Relaxed structures: P63/mcm Ti5Si3(10-10) on Pm-3m HoMg(110)

1 cell of Ti5Si3(10-10) on 2 of HoMg(110), with [0001] along [1-10]; the film is strained by +4.3% and +1.2% in the plane and −1.2% along its normal. The learned potential PET-MAD placed the film on the substrate, for up to three pairs of terminations. DFT then relaxed up to 6 Å on each side of the interface, with the rest of the substrate held and the rest of the film rigid, and the same atoms of each slab alone.

The interface (10 Ho, 10 Mg, 12 Si and 20 Ti atoms), relaxed in r2SCAN+rVV10:
52
Lattice="0 5.3226 0 -7.5273 0 0 0 0 38.4" pbc="T T F"
Mg -5.647 2.651 7.168
Mg -1.883 2.651 7.168
Ho -3.764 5.312 7.324
Ho 0 5.312 7.324
Mg -5.646 0 9.936
Mg -1.882 0 9.936
Ho -3.769 2.66 9.851
Ho -0.005 2.66 9.851
Ho -3.764 0 12.579
Ho 0 0 12.579
Mg -5.646 2.661 12.579
Mg -1.882 2.661 12.579
Ho -3.804 2.649 15.225
Mg -5.687 5.31 15.211
Mg -1.831 5.309 15.185
Ho -0.035 2.647 15.411
Ho -3.718 5.306 17.768
Mg -5.502 2.638 17.976
Ho -7.292 5.296 18.037
Mg -2.047 2.643 18.243
Ti -7.438 2.612 20.242
Ti -1.931 5.281 20.283
Ti -4.671 1.269 20.629
Ti -4.664 3.966 20.625
Si -6.996 5.274 20.909
Si -2.391 2.616 20.982
Si -6.131 2.62 22.418
Si -3.25 5.278 22.456
Ti -0.93 1.287 22.761
Ti -0.931 3.947 22.762
Ti -3.736 2.617 23.297
Ti -5.663 5.28 23.253
Ti -6.616 2.616 24.892
Si -1.756 2.617 24.896
Ti -2.746 5.279 24.906
Si -0.081 5.278 24.892
Ti -3.755 2.622 26.493
Ti -5.608 5.273 26.493
Ti -0.917 1.286 27.021
Ti -0.918 3.948 27.022
Si -6.167 2.616 27.385
Si -3.197 5.281 27.387
Si -2.394 2.614 28.77
Si -6.971 5.277 28.77
Ti -4.684 1.285 29.121
Ti -4.682 3.946 29.119
Ti -7.504 2.614 29.647
Ti -1.858 5.276 29.648
Si -5.58 2.618 31.232
Ti -3.027 2.624 31.175
Ti -6.338 5.279 31.177
Si -3.785 5.28 31.23

The strained slab of P63/mcm Ti5Si3(10-10) alone (12 Si and 20 Ti atoms), relaxed in r2SCAN+rVV10:
32
Lattice="0 5.3226 0 -7.5273 0 0 0 0 24" pbc="T T F"
Ti -7.384 2.611 6.578
Ti -1.972 5.273 6.578
Si -2.408 2.611 6.904
Si -6.948 5.273 6.905
Ti -4.678 1.28 7.03
Ti -4.678 3.942 7.031
Si -6.116 2.611 8.737
Si -3.24 5.272 8.737
Ti -0.914 1.28 8.902
Ti -0.914 3.942 8.901
Ti -3.682 2.611 9.469
Ti -5.673 5.272 9.469
Ti -6.637 2.61 11.149
Si -1.743 2.612 11.101
Ti -2.719 5.273 11.15
Si -0.086 5.271 11.101
Ti -3.751 2.616 12.714
Ti -5.605 5.268 12.714
Ti -0.914 1.28 13.242
Ti -0.915 3.942 13.243
Si -6.164 2.61 13.606
Si -3.194 5.276 13.608
Si -2.39 2.608 14.991
Si -6.968 5.271 14.991
Ti -4.681 1.279 15.342
Ti -4.679 3.94 15.34
Ti -7.5 2.608 15.868
Ti -1.855 5.27 15.869
Ti -3.024 2.618 17.396
Ti -6.335 5.273 17.398
Si -5.577 2.612 17.453
Si -3.782 5.274 17.451

The interface (10 Ho, 10 Mg, 12 Si and 20 Ti atoms), relaxed in r2SCAN+rVV10:
52
Lattice="0 5.3226 0 -7.5273 0 0 0 0 38.4" pbc="T T F"
Mg -5.647 2.651 7.048
Mg -1.883 2.651 7.048
Ho -3.764 5.312 7.204
Ho 0 5.312 7.204
Ho -3.769 2.66 9.73
Ho -0.005 2.66 9.73
Mg -5.646 0 9.816
Mg -1.882 0 9.816
Ho -3.764 0 12.459
Ho 0 0 12.459
Mg -5.646 2.661 12.459
Mg -1.882 2.661 12.459
Mg -5.537 0.018 15.141
Ho -7.526 2.683 15.071
Mg -2.012 0.018 15.155
Ho -3.824 2.691 15.157
Ho -7.489 0.033 17.565
Mg -1.785 2.737 17.687
Mg -5.759 2.695 18.005
Ho -3.678 0.087 18.137
Si -6.018 0.406 19.958
Si -3.153 3.014 19.98
Ti -0.822 1.72 20.371
Ti -0.883 4.414 20.419
Ti -5.515 3.147 20.97
Ti -3.685 0.43 21.188
Ti -6.47 0.44 22.483
Si -1.579 0.447 22.523
Si -7.502 3.075 22.486
Ti -2.616 3.09 22.49
Ti -5.453 3.087 24.043
Ti -3.594 0.43 24.104
Ti -0.755 1.762 24.637
Ti -0.756 4.421 24.623
Si -6.007 0.431 24.992
Si -3.04 3.092 24.994
Si -2.244 0.429 26.361
Si -6.802 3.091 26.361
Ti -4.525 1.761 26.733
Ti -4.524 4.422 26.736
Ti -7.368 0.426 27.261
Ti -1.678 3.086 27.259
Si -5.384 0.434 28.845
Ti -2.66 0.427 28.83
Ti -6.387 3.093 28.829
Si -3.662 3.092 28.845
Ti -7.338 0.44 30.481
Ti -1.704 3.104 30.478
Ti -4.528 1.768 30.91
Ti -4.521 4.427 30.907
Si -2.282 0.447 31.34
Si -6.765 3.106 31.34

The strained slab of P63/mcm Ti5Si3(10-10) alone (12 Si and 20 Ti atoms), relaxed in r2SCAN+rVV10:
32
Lattice="0 5.3226 0 -7.5273 0 0 0 0 25.6" pbc="T T F"
Si -6.046 0.471 7.134
Si -3.036 3.133 7.135
Ti -0.779 1.8 7.519
Ti -0.776 4.461 7.52
Ti -3.612 0.47 7.998
Ti -5.471 3.132 7.998
Ti -6.491 0.466 9.64
Si -1.642 0.469 9.605
Si -7.44 3.129 9.605
Ti -2.592 3.128 9.641
Ti -3.618 0.468 11.218
Ti -5.464 3.129 11.217
Ti -0.778 1.799 11.729
Ti -0.777 4.46 11.728
Si -6.025 0.469 12.116
Si -3.057 3.13 12.117
Si -2.261 0.467 13.485
Si -6.82 3.129 13.484
Ti -4.542 1.799 13.856
Ti -4.541 4.46 13.86
Ti -7.386 0.464 14.384
Ti -1.695 3.124 14.383
Si -5.401 0.472 15.969
Ti -2.677 0.465 15.953
Ti -6.404 3.131 15.952
Si -3.679 3.13 15.968
Ti -7.356 0.478 17.605
Ti -1.721 3.142 17.602
Ti -4.546 1.806 18.033
Ti -4.539 4.465 18.03
Si -2.3 0.485 18.464
Si -6.783 3.144 18.463

The interface (10 Ho, 10 Mg, 12 Si and 20 Ti atoms), relaxed in r2SCAN+rVV10:
52
Lattice="0 5.3226 0 -7.5273 0 0 0 0 38.4" pbc="T T F"
Mg -5.647 2.651 7.235
Mg -1.883 2.651 7.235
Ho -3.764 5.312 7.391
Ho 0 5.312 7.391
Ho -3.769 2.66 9.918
Ho -0.005 2.66 9.918
Mg -5.646 0 10.003
Mg -1.882 0 10.003
Ho -3.764 0 12.646
Ho 0 0 12.646
Mg -5.646 2.661 12.646
Mg -1.882 2.661 12.646
Ho -3.827 2.711 15.25
Mg -5.702 0.044 15.292
Mg -1.822 0.086 15.3
Ho -0.018 2.749 15.438
Ho -3.597 5.096 17.826
Mg -1.967 2.495 17.869
Ho -7.418 0.105 18.191
Mg -5.683 2.732 18.427
Si -1.997 0.646 20.111
Si -3.555 3.212 20.122
Ti -4.731 0.537 20.322
Ti -0.883 3.274 20.315
Ti -5.636 3.271 21.742
Ti -7.52 0.612 21.78
Ti -2.803 1.94 22.296
Ti -2.833 4.607 22.295
Si -0.526 3.293 22.743
Si -5.099 0.631 22.753
Si -1.343 0.592 24.065
Si -4.299 3.25 24.058
Ti -6.595 1.941 24.466
Ti -6.569 4.604 24.467
Ti -3.746 0.591 24.999
Ti -1.889 3.264 24.989
Si -5.76 0.617 26.574
Ti -0.902 0.627 26.575
Si -7.407 3.277 26.575
Ti -4.736 3.261 26.574
Ti -3.774 0.614 28.159
Ti -1.867 3.279 28.16
Ti -6.583 1.945 28.747
Ti -6.584 4.607 28.75
Si -1.372 0.62 29.006
Si -4.269 3.276 29.006
Si -5.112 0.617 30.594
Si -0.525 3.276 30.597
Ti -2.819 1.947 30.729
Ti -2.82 4.607 30.726
Ti -0.088 0.615 31.16
Ti -5.55 3.278 31.164

The strained slab of P63/mcm Ti5Si3(10-10) alone (12 Si and 20 Ti atoms), relaxed in r2SCAN+rVV10:
32
Lattice="0 5.3226 0 -7.5273 0 0 0 0 24" pbc="T T F"
Si -1.98 0.631 6.493
Si -3.684 3.29 6.492
Ti -4.542 0.629 6.571
Ti -1.123 3.293 6.571
Ti -0.025 0.629 8.098
Ti -5.639 3.29 8.098
Ti -2.833 1.96 8.618
Ti -2.832 4.622 8.618
Si -5.132 0.629 8.984
Si -0.532 3.291 8.984
Si -1.359 0.631 10.373
Si -4.306 3.291 10.372
Ti -6.596 1.96 10.738
Ti -6.596 4.622 10.739
Ti -3.762 0.629 11.282
Ti -1.902 3.292 11.282
Si -5.772 0.631 12.862
Ti -0.914 0.641 12.863
Si -7.419 3.291 12.863
Ti -4.748 3.276 12.863
Ti -3.787 0.628 14.447
Ti -1.879 3.293 14.449
Ti -6.596 1.959 15.036
Ti -6.597 4.622 15.039
Si -1.384 0.635 15.294
Si -4.281 3.291 15.295
Si -5.124 0.631 16.882
Si -0.537 3.29 16.886
Ti -2.832 1.962 17.018
Ti -2.832 4.621 17.015
Ti -0.1 0.629 17.449
Ti -5.563 3.293 17.453
